Relaxed structures: Pnnm CaCl2(100) on P42/ncm AuI(001)

2 cells of CaCl2(100) on 3 of AuI(001), with [001] along [100]; the film is strained by +3.3% and −0.9% in the plane and −1.5% along its normal. The learned potential PET-MAD placed the film on the substrate, for up to three pairs of terminations. DFT then relaxed up to 6 Å on each side of the interface, with the rest of the substrate held and the rest of the film rigid, and the same atoms of each slab alone.

The interface (18 Au, 12 Ca, 24 Cl and 18 I atoms), relaxed in r2SCAN+rVV10:
72
Lattice="4.2777 0 0 0 12.8331 0 0 0 53.76" pbc="T T F"
I 0 2.143 7.287
I 0 6.42 7.287
I 0 10.698 7.287
Au 1.066 1.072 9.451
Au 3.212 3.21 9.453
Au 1.066 5.349 9.451
Au 3.212 7.488 9.453
Au 1.066 9.627 9.451
Au 3.212 11.765 9.453
I 2.139 0 11.612
I 2.139 4.278 11.612
I 2.139 8.555 11.612
I 0 2.139 14.319
I 0 6.417 14.319
I 0 10.694 14.319
Au 3.208 1.069 16.466
Au 1.069 3.208 16.466
Au 3.208 5.347 16.466
Au 1.069 7.486 16.466
Au 3.208 9.625 16.466
Au 1.069 11.764 16.466
I 2.139 0 18.612
I 2.139 4.278 18.612
I 2.139 8.555 18.612
I 4.172 2.217 21.343
I 0.172 10.631 21.308
I 0.039 6.419 21.405
Au 1.037 1.117 23.424
Au 3.337 11.715 23.412
Au 3.158 3.256 23.538
Au 1.198 9.604 23.508
Au 1.057 5.372 23.592
Au 3.283 7.499 23.567
I 2.229 0.023 25.477
I 2.078 4.241 25.739
I 2.204 8.569 25.713
Cl 0.12 6.488 28.321
Cl 0.109 0.138 28.475
Ca 2.261 5.484 29.562
Ca 2.249 11.899 29.654
Cl 0.123 4.072 30.759
Cl 0.114 10.459 30.773
Cl 2.262 0.974 31.504
Cl 2.264 7.388 31.451
Ca 0.124 2.188 32.722
Ca 0.125 8.577 32.721
Cl 2.264 3.21 34.128
Cl 2.264 9.627 34.128
Cl 0.125 0.002 34.362
Cl 0.125 6.419 34.362
Ca 2.264 5.394 35.774
Ca 2.264 11.81 35.774
Cl 0.126 4.369 37.19
Cl 0.126 10.786 37.19
Cl 2.264 1.161 37.412
Cl 2.264 7.577 37.412
Ca 0.125 2.181 38.828
Ca 0.125 8.597 38.828
Cl 2.264 3.21 40.24
Cl 2.264 9.627 40.24
Cl 0.125 0.002 40.474
Cl 0.125 6.419 40.474
Ca 2.263 5.404 41.885
Ca 2.263 11.821 41.885
Cl 0.124 4.471 43.396
Cl 0.124 10.887 43.396
Cl 2.265 1.183 43.471
Cl 2.265 7.599 43.471
Ca 0.126 2.248 44.961
Ca 0.126 8.664 44.961
Cl 2.266 2.771 46.476
Cl 2.266 9.188 46.476

The strained slab of Pnnm CaCl2(100) alone (12 Ca and 24 Cl atoms), relaxed in r2SCAN+rVV10:
36
Lattice="4.2777 0 0 0 12.8331 0 0 0 32" pbc="T T F"
Cl 0.146 6.039 6.863
Cl 0.144 12.467 6.864
Ca 2.285 5.451 8.338
Ca 2.283 11.871 8.337
Cl 0.145 4.354 9.812
Cl 0.144 10.769 9.807
Cl 2.282 1.213 9.942
Cl 2.282 7.629 9.94
Ca 0.142 2.184 11.417
Ca 0.142 8.6 11.416
Cl 2.281 3.202 12.824
Cl 2.281 9.619 12.824
Cl 0.142 6.411 13.058
Cl 0.142 12.827 13.058
Ca 2.282 5.386 14.471
Ca 2.282 11.802 14.471
Cl 0.143 4.362 15.886
Cl 0.143 10.778 15.886
Cl 2.282 1.153 16.108
Cl 2.282 7.569 16.108
Ca 0.142 2.173 17.524
Ca 0.142 8.589 17.524
Cl 2.281 3.202 18.936
Cl 2.281 9.619 18.936
Cl 0.142 6.411 19.17
Cl 0.142 12.827 19.17
Ca 2.28 5.396 20.581
Ca 2.28 11.813 20.581
Cl 0.141 4.463 22.092
Cl 0.141 10.879 22.092
Cl 2.282 1.175 22.167
Cl 2.282 7.591 22.167
Ca 0.143 2.24 23.657
Ca 0.143 8.656 23.657
Cl 2.283 2.764 25.172
Cl 2.283 9.18 25.172
